Relaxed structures: amorphous Ta58Al31Ti11 oxide

A learned potential made each cell by melting and quenching, and DFT then relaxed it at 0 K.

A cell of the glass, with its volume free (Al10O68Ta18Ti4), relaxed in r2SCAN+rVV10:
100
Lattice="10.8572 0 0 0 10.8572 0 0 0 10.8572" pbc="T T T"
Ta 6.857 3.24 0
O 8.659 2.365 0.129
Al 0.701 10.217 0.098
O 4.463 0.708 0.639
O 10.237 9.107 0.639
Al 6.135 10.703 0.671
O 7.835 8.322 0.821
O 3.324 7.277 0.856
Ta 4.548 5.58 0.973
O 0.264 2.634 1.29
O 9.482 6.052 1.325
O 5.883 6.737 1.384
O 6.682 1.494 1.475
O 5.522 3.676 1.458
Ti 2.32 8.445 1.847
Ti 4.725 2.01 1.996
O 1.192 10.241 1.962
O 3.029 2.428 2.144
Al 6.727 8.097 2.216
O 0.996 7.368 2.291
O 6.483 9.934 2.274
Al 1.389 2.61 2.603
O 3.803 5.258 2.635
O 9.142 0.473 2.83
Ta 9.999 7.143 2.807
Ta 7.336 0.628 3.338
O 8.051 7.298 3.283
O 3.288 8.558 3.393
Ta 0.001 10.546 3.408
O 5.136 1.257 3.629
O 10.023 8.883 3.6
O 1.598 4.012 3.738
O 0.692 1.55 3.826
O 9.339 3.603 3.811
O 5.801 7.797 3.816
Al 3.169 4.779 4.149
O 10.405 5.981 4.154
O 7.381 2.138 4.411
O 7.038 5.06 4.716
Ta 10.766 4.157 4.783
O 1.249 10.141 4.794
O 7.369 10.292 4.849
O 4.447 3.777 4.941
Ti 7.114 6.84 4.866
Ta 4.184 7.946 4.95
Al 8.026 3.601 5.148
O 2.886 6.276 5.079
Al 4.598 1.986 5.16
O 3.041 1.411 5.604
O 4.914 9.612 5.578
O 9.987 0.412 5.761
Ta 1.301 0.909 5.828
O 5.417 6.561 5.884
O 0.595 2.728 6.12
Al 5.581 4.728 6.064
O 0.064 7.698 6.136
O 9.411 4.038 6.26
O 0.85 5.154 6.337
Ti 6.322 10.429 6.337
O 8.217 7.293 6.353
O 5.519 1.291 6.532
O 3.008 8.297 6.495
O 6.887 3.585 6.616
Ta 1.751 6.912 6.746
O 7.863 0.835 7.407
O 4.587 4.367 7.48
Ta 9.664 7.537 7.513
O 0.898 0.314 7.571
Ta 9.748 0.362 7.59
Al 6.694 2.155 7.58
Ta 0.032 3.905 7.772
O 6.314 9.353 7.847
O 9.315 9.38 8.128
O 9.981 5.691 8.195
O 2.472 5.923 8.228
O 10.044 2.175 8.365
O 1.745 3.575 8.379
O 0.937 7.786 8.406
O 3.706 10.669 8.937
Ta 3.569 4.228 8.998
Ta 4.817 9.207 9.03
O 3.929 7.611 9.106
O 6.452 2.378 9.294
O 8.914 7.391 9.486
O 3.695 2.522 9.658
O 10.464 3.989 9.845
Ta 2.155 7.103 9.913
O 10.11 0.164 9.974
Al 3.216 0.958 10.183
O 5.279 4.658 10.167
Ta 9.597 5.734 10.326
Ta 8.733 9.24 10.39
O 7.504 10.645 10.395
Ta 10.407 2.111 10.505
O 7.919 4.735 10.453
O 0.542 6.352 10.535
O 1.504 0.914 10.559
O 2.933 5.296 10.553
O 1.915 8.935 10.718
O 5.367 9.266 10.751

A cell of the glass, with its volume free (Al10O66Ta18Ti3), relaxed in r2SCAN+rVV10:
97
Lattice="11.0716 0 0 0 11.0716 0 0 0 11.0716" pbc="T T T"
Ta 9.428 5.974 0.093
O 9.104 9.545 0.298
O 0.421 6.229 0.436
O 4.452 6.706 0.45
Ta 10.848 10.701 0.65
O 3.992 1.556 0.701
O 7.853 2.783 0.773
Al 7.746 8.575 0.903
O 10.016 4.463 1.127
O 10.213 1.269 1.21
O 8.516 7.02 1.291
O 2.281 8.015 1.333
Al 9.632 2.842 1.702
O 3.35 10.429 1.764
Al 0.532 5.19 2.002
Ta 3.617 6.761 2.141
O 6.793 9.365 2.149
O 0.462 9.841 2.123
Al 7.016 2.609 2.345
O 2.346 5.437 2.278
O 5.838 1.356 2.578
Al 2.126 9.362 2.559
Ta 3.97 1.087 2.7
O 1.866 1.168 2.707
O 0.344 3.48 2.676
O 8.636 2.609 3.158
O 10.812 6.275 3.207
O 5.225 6.402 3.158
O 6.208 3.885 3.25
O 3.419 8.258 3.443
O 3.412 2.709 3.728
Ti 1.267 2.406 3.773
O 8.497 8.22 3.788
Ta 7.248 9.596 3.945
O 8.152 0.117 3.975
O 4.082 10.998 4.126
O 8.011 5.539 4.225
O 1.865 9.847 4.345
Ta 6.048 5.286 4.432
Ta 9.452 6.658 4.395
O 10.792 1.41 4.525
Al 9.004 1.567 4.523
O 5.595 9.299 5.003
Ti 3.666 9.358 4.99
O 10.371 9.754 5.023
O 1.578 3.86 5.244
O 4.297 4.882 5.302
Ta 0.67 10.909 5.39
O 2.119 1.351 5.606
Ta 3.482 3.236 5.599
O 5.198 2.293 5.802
O 6.191 6.86 5.81
O 10.29 5.491 5.873
O 8.213 2.201 5.966
O 9.49 7.728 6.037
O 7.651 9.71 6.105
O 6.544 4.44 6.396
O 3.295 8.043 6.352
Al 9.362 9.568 6.477
O 4.065 10.584 6.646
Ta 0.466 4.437 6.815
O 9.938 0.214 6.93
Ta 6.691 2.505 6.967
Ta 5.919 10.058 6.958
O 10.811 2.797 7.078
O 1.428 10.435 7.053
Ti 6.309 6.047 7.332
O 3.246 2.67 7.425
O 2.235 5.201 7.37
O 0.753 7.458 7.522
O 6.473 0.638 7.59
Ta 2.691 0.825 7.563
Ta 2.525 7.019 7.731
Ta 9.831 6.852 7.77
O 8.017 6.323 7.857
O 9.512 8.873 8.088
Ta 10.418 1.3 8.421
O 10.731 5.231 8.401
O 5.746 8.913 8.353
O 4.81 6.525 8.472
O 1.215 1.415 8.656
O 6.764 3.083 8.764
O 3.708 0.471 9.112
O 9.317 2.43 9.399
O 2.614 7.427 9.607
O 9.742 7.261 9.744
O 10.223 10.934 9.669
Al 9.922 9.113 9.763
Ta 4.989 7.832 10.002
Al 7.915 3.233 10.104
O 8.185 4.964 10.271
O 0.434 8.985 10.546
O 4.184 9.408 10.569
O 6.686 8.044 10.669
Ta 3.307 0.059 10.947
Al 1.394 7.607 10.934
O 1.477 0.272 11.044

A cell of the glass, with its volume free (Al9O69Ta19Ti4), relaxed in r2SCAN+rVV10:
101
Lattice="10.8681 0 0 0 10.8681 0 0 0 10.8681" pbc="T T T"
Ti 10.523 1.936 0.053
Ta 1.716 10.606 0.064
Ta 9.869 8.255 0.22
O 2.796 8.952 0.249
O 6.677 10.713 0.166
O 3.798 6.569 0.537
O 8.08 4.172 0.567
O 9.23 6.505 0.571
O 8.726 1.373 0.679
Al 3.738 4.826 0.848
Ta 2.051 7.426 0.94
O 6.087 2.619 1.001
O 1.951 4.638 0.957
O 0.073 0.2 1.12
Ta 6.504 8.975 1.082
O 6.469 6.903 1.235
O 8.422 8.708 1.373
O 0.412 8.419 1.516
O 0.491 2.61 1.587
Ta 7.126 1.159 1.668
Ta 7.874 5.662 1.722
O 2.445 0.22 1.815
O 4.893 9.319 1.946
O 3.745 3.848 2.327
O 5.078 1.2 2.616
Al 3.991 10.703 2.604
O 6.449 4.681 2.736
O 2.291 6.789 2.741
O 7.171 10.325 2.685
Ta 1.598 3.703 2.785
Ti 0.651 0.78 2.882
Ta 5.419 3.128 3.067
O 7.324 2.175 3.311
O 0.093 4.591 3.349
O 8.773 6.079 3.296
O 9.886 1.314 3.655
O 1.746 2.069 3.704
O 0.814 10.2 3.98
Al 7.695 9.623 4.233
O 3.475 10.341 4.211
O 9.301 8.975 4.431
O 2.336 4.523 4.542
O 6.781 8.116 4.466
Ta 2.51 6.527 4.59
O 4.389 6.583 4.612
O 0.362 6.89 4.638
O 4.935 3.151 4.823
O 8.69 3.866 4.81
Ta 9.788 5.376 4.84
Ta 8.633 1.951 4.916
Ta 0.142 8.783 5.025
O 7.796 0.185 5.267
O 2.305 8.323 5.312
Ta 5.97 7.011 5.691
O 5.466 10.272 5.844
Ta 3.692 9.693 5.894
O 6.326 5.209 6.017
O 7.018 2.327 6.198
O 0.05 4.408 6.165
O 8.896 6.406 6.214
Al 1.912 4.132 6.293
O 9.761 1.972 6.461
O 2.056 5.972 6.472
Al 6.501 0.628 6.558
O 4.524 7.91 6.723
Ta 5.504 3.537 6.783
O 0.055 9.075 6.854
O 3.704 4.297 7.024
O 2.706 10.85 6.998
O 5.01 1.644 7.437
O 6.904 7.589 7.437
O 1.374 2.944 7.54
Ta 10.403 3.089 7.852
O 7.34 10.76 7.933
O 9.12 4.559 8.115
Ta 3.095 6.166 8.088
Ta 8.416 6.326 8.148
Ti 3.862 0.503 8.371
O 6.151 4.022 8.42
O 2.038 7.654 8.391
Al 5.521 8.297 8.401
Al 0.436 8.398 8.407
O 4.722 9.85 8.355
O 4.746 6.698 8.862
O 9.812 7.41 8.875
O 9.543 1.631 9.041
O 2.357 4.99 9.27
Ta 8.075 0.428 9.515
O 6.955 2.007 9.615
O 7.229 6.029 9.588
O 0.972 1.238 9.946
O 10.785 3.649 9.905
O 0.53 9.328 9.894
O 8.937 9.68 10.004
O 3.274 0.534 10.064
O 5.989 8.332 10.171
Ti 6.713 3.653 10.252
Al 0.992 4.905 10.372
Al 5.587 6.498 10.472
O 0.791 6.646 10.608
O 5.196 4.702 10.769

A cell of the glass, with its volume free (Al10O66Ta18Ti3), relaxed in r2SCAN+rVV10:
97
Lattice="10.9141 0 0 0 10.9141 0 0 0 10.9141" pbc="T T T"
O 0.801 1.601 0.314
O 4.741 5.785 0.294
O 4.146 8.55 0.298
O 8.147 5.595 0.467
Ta 9.989 2.325 0.736
O 8.611 1.113 0.808
Al 4.41 2.39 1.048
O 5.679 1.129 1.173
O 0.662 5.743 1.318
Ta 4.502 10.275 1.314
O 3.264 1.138 1.377
O 0.288 9.86 1.415
Ta 1.421 0.369 1.738
Al 7.252 1.369 1.86
O 9.661 3.757 1.941
Al 4.709 5.423 1.94
O 5.986 9.366 2.016
Ta 8.099 4.905 2.163
O 7.139 3.09 2.308
O 4.575 3.641 2.308
O 2.851 9.811 2.409
O 10.637 1.29 2.523
O 3.279 6.131 2.64
O 6.266 5.443 2.708
O 1.637 3.547 2.8
Ta 1.578 5.492 2.877
O 7.784 0.259 3.2
O 8.898 6.356 3.189
O 4.85 0.048 3.484
Al 6.366 10.077 3.602
Al 9.512 0.593 3.682
O 2.037 0.92 3.686
Ta 5.822 3.611 3.982
Al 3.259 10.528 4.026
O 0.727 6.696 4.056
O 10.272 10.003 4.206
Ta 2.273 2.739 4.41
O 7.759 4.426 4.438
O 4.086 2.689 4.673
O 6.676 2.141 4.751
O 2.11 4.751 4.962
Ta 8.555 6.032 5.018
O 5.137 4.984 5.09
O 6.47 9.147 5.078
O 9.375 1.493 5.214
O 8.944 7.914 5.593
O 3.043 9.878 5.559
O 1.099 2.404 5.816
Ta 1.37 6.258 5.884
O 6.945 6.57 5.918
Ta 10.142 9.439 5.921
O 10.168 5.608 5.981
O 3.128 7.123 6.211
Ta 7.716 1.503 6.309
O 0.781 8.187 6.33
Ti 4.849 6.116 6.519
O 8.434 10.171 6.506
Ta 7.184 8.474 6.701
Al 2.475 8.807 6.722
O 6.068 0.755 6.849
O 0.299 10.733 6.816
O 7.384 3.235 7.048
Ta 10.814 1.69 7.157
O 1.147 5.697 7.635
O 5.645 7.471 7.615
O 10.323 3.507 7.7
O 4.307 4.989 7.725
O 8.997 1.413 7.799
Ti 10.264 5.188 7.899
O 8.421 7.884 8.177
O 6.215 9.606 8.167
O 8.428 5.313 8.41
O 2.547 9.308 8.412
O 3.69 0.832 8.598
O 1.091 1.679 8.552
Ta 5.473 0.533 8.658
Ta 7.616 3.494 8.938
Ti 1.772 0.056 9.172
O 3.793 7.247 9.247
O 6.595 1.875 9.363
O 6.214 4.496 9.472
Ta 5.357 8.343 9.527
O 0.186 10.193 9.501
Ta 4.103 4.885 9.727
O 10.385 5.972 9.66
Ta 8.546 6.878 9.826
O 2.263 5.087 10.017
Al 2.726 8.516 10.095
O 9.129 3.187 10.176
O 6.734 7.451 10.281
O 5.345 10.277 10.26
O 4.129 3.164 10.444
Al 0.965 6.08 10.555
O 1.223 7.813 10.559
O 9.393 8.181 10.796
Al 10.88 9.066 10.819
O 2.435 10.316 10.792

A cell of the glass, with its volume free (Al10O66Ta18Ti3), relaxed in r2SCAN+rVV10:
97
Lattice="10.8048 0 0 0 10.8048 0 0 0 10.8048" pbc="T T T"
O 7.443 1.094 0.028
O 5.32 3.528 0.039
Al 9.576 7.808 0.063
O 7.847 8.429 0.096
O 4.695 6.084 0.235
Ti 2.439 4.428 0.255
O 2.179 10.092 0.278
O 0.365 1.524 0.443
O 2.795 2.445 0.533
O 5.12 1.005 0.834
O 10.025 6.185 0.809
O 9.193 3.295 1.053
O 2.067 6.044 1.195
O 3.847 8.077 1.273
Ta 4.404 2.655 1.698
Ta 7.042 1.099 1.823
Al 3.81 6.306 1.771
Al 7.672 8.718 1.788
O 9.452 8.684 1.806
Al 2.592 9.177 1.764
O 3.728 4.436 1.853
Ta 10.434 2.157 2.153
O 6.792 7.334 2.319
O 6.893 10.153 2.35
O 0.358 4.085 2.417
O 1.207 8.186 2.397
O 0.311 0.168 2.489
Ta 0.544 5.928 2.519
O 8.755 1.427 2.606
O 6.046 2.505 2.74
Ta 10.646 9.378 3.192
O 3.179 10.046 3.181
O 3.473 2.237 3.362
O 4.435 6.482 3.408
O 10.023 6.645 3.661
O 0.141 2.122 4.01
O 1.841 5.803 3.97
Ta 6.191 7.089 4.05
O 9.163 9.771 4.323
O 7.065 5.356 4.431
O 5.564 8.855 4.568
Ta 3.919 9.745 4.836
O 7.901 7.684 4.869
O 0.851 9.351 4.919
O 4.905 0.584 5.04
O 9.709 4.264 4.969
Ta 4.34 2.391 5.055
O 4.322 4.37 5.121
Ta 3.281 6.135 5.168
Ta 8.98 5.964 5.273
O 3.156 8.018 5.255
Ta 10.412 2.614 5.745
O 6.181 2.839 5.839
O 5.267 6.502 5.883
Ta 8.272 9.34 5.996
O 7.297 0.068 6.079
Ta 6.137 4.812 6.265
O 0.49 0.964 6.473
O 3.236 2.191 6.488
O 8.81 2.216 6.549
O 9.976 6.877 6.502
O 2.891 10.399 6.496
Ta 0.934 9.948 6.658
Al 7.179 1.656 6.802
O 0.768 3.706 6.769
O 7.86 5.249 6.794
O 2.703 5.906 6.896
O 9.836 9.427 7.125
O 7.24 8.232 7.161
O 1.281 8.268 7.734
Al 2.822 1.06 7.803
O 5.519 4.565 8.058
Al 10.399 7.545 8.147
O 6.368 1.743 8.337
Al 2.248 6.649 8.395
Ta 0.826 4.071 8.62
O 0.57 6.031 8.607
O 1.586 10.669 8.684
O 1.785 2.308 8.845
O 7.279 10.262 8.799
O 9.817 3.831 8.989
O 4.004 0.784 9.105
O 8.889 7.389 9.083
Ta 7.145 8.395 9.052
O 5.779 7.029 9.21
O 2.696 4.96 9.332
O 2.994 7.849 9.47
Al 1.69 9.11 9.581
Ta 5.854 0.526 9.678
Ta 5.863 5.023 9.875
O 0.127 8.437 9.957
O 5.445 9.346 10.04
O 7.652 5.07 10.313
Ti 1.846 1.097 10.381
Al 4.52 7.846 10.393
O 0.72 4.136 10.691
Ti 9.435 4.568 10.695

A cell of the glass, with its volume free (Al10O68Ta18Ti4), relaxed in r2SCAN+rVV10:
100
Lattice="11.091 0 0 0 11.091 0 0 0 11.091" pbc="T T T"
O 2.82 10.45 0.035
Ti 5.514 7.497 0.139
O 10.469 0.334 0.617
Ta 10.32 9.418 0.781
O 9.11 5.441 0.922
O 4.046 8.28 0.893
O 10.831 7.638 1.112
O 6.467 9.789 1.094
O 6.642 6.6 1.311
O 4.875 1.853 1.485
Al 0.224 3.177 1.462
O 9.662 2.626 1.715
Al 10.517 6.117 1.836
Ta 3.074 9.59 1.865
O 0.812 9.941 2.041
O 0.632 4.794 2.057
O 8.995 9.628 2.105
Al 7.45 10.418 2.368
O 2.68 0.415 2.565
O 7.408 1.093 2.618
Ta 7.715 5.787 2.656
O 0.851 2.274 2.845
Al 3.904 1.66 2.939
O 7.56 3.91 2.87
O 4.69 9.848 2.917
O 2.458 8.395 3.145
Ta 0.701 0.394 3.18
Ta 8.574 2.337 3.235
O 9.424 6.333 3.201
O 3.185 3.221 3.296
O 9.858 0.536 3.737
Ta 1.756 4.293 3.911
O 2.349 6.032 4.023
O 7.211 10.159 4.102
O 6.797 6.254 4.172
O 4.678 0.949 4.363
O 0.038 4.216 4.718
Ta 5.253 9.879 4.726
Al 8.852 10.492 4.757
O 1.273 11.051 4.864
Ta 2.464 7.742 5.019
O 8.802 2.632 5.106
O 9.581 9 5.141
O 5.889 8.229 5.295
O 3.52 9.386 5.305
O 0.727 7.973 5.502
O 2.521 4.057 5.739
O 8.928 6.142 5.82
Al 4.477 1.234 6.046
Al 10.119 4.834 5.989
Ta 6.847 6.721 6.125
O 8.429 0.255 6.234
O 6.605 4.791 6.375
Ta 10.07 7.704 6.368
O 3.227 6.942 6.523
O 5.548 10.984 6.478
O 10.959 1.266 6.601
O 2.866 1.441 6.704
Ti 1.405 0.289 6.765
O 4.933 2.655 6.879
Ta 9.293 1.991 6.982
O 0.044 5.949 6.969
O 8.025 7.947 7.095
Ti 3.153 3.449 7.221
Al 7.036 0.296 7.299
O 9.698 3.767 7.303
O 5.622 6.912 7.535
O 1.639 9.79 7.474
O 7.294 2.064 7.655
Ta 6.204 3.83 7.954
O 4.351 4.653 8.05
O 10.207 8.575 8.027
O 1.525 3.51 8.293
Al 0.806 5.202 8.377
Ta 3.849 6.824 8.437
O 7.503 10.293 8.539
O 7.497 4.87 8.844
Ti 8.548 8.54 8.846
O 1.495 0.676 8.919
O 9.665 1.342 8.86
O 2.194 6.083 8.86
O 3.378 8.58 9.027
Ta 2.01 9.919 9.476
Al 1.481 2.293 9.607
O 10.709 5.123 9.639
O 8.641 7.014 9.721
O 5.783 3.112 9.827
O 5.266 0.242 9.904
O 6.42 8.485 9.939
Ta 8.949 5.162 10.115
O 4.759 6.348 10.126
O 3.097 2.404 10.248
O 0.522 9.249 10.248
Ta 6.843 10.324 10.421
O 8.671 3.314 10.511
O 8.854 9.515 10.516
Ta 9.471 1.629 10.687
Ta 4.778 1.884 10.729
O 0.339 2.655 10.881
O 7.767 0.837 10.992
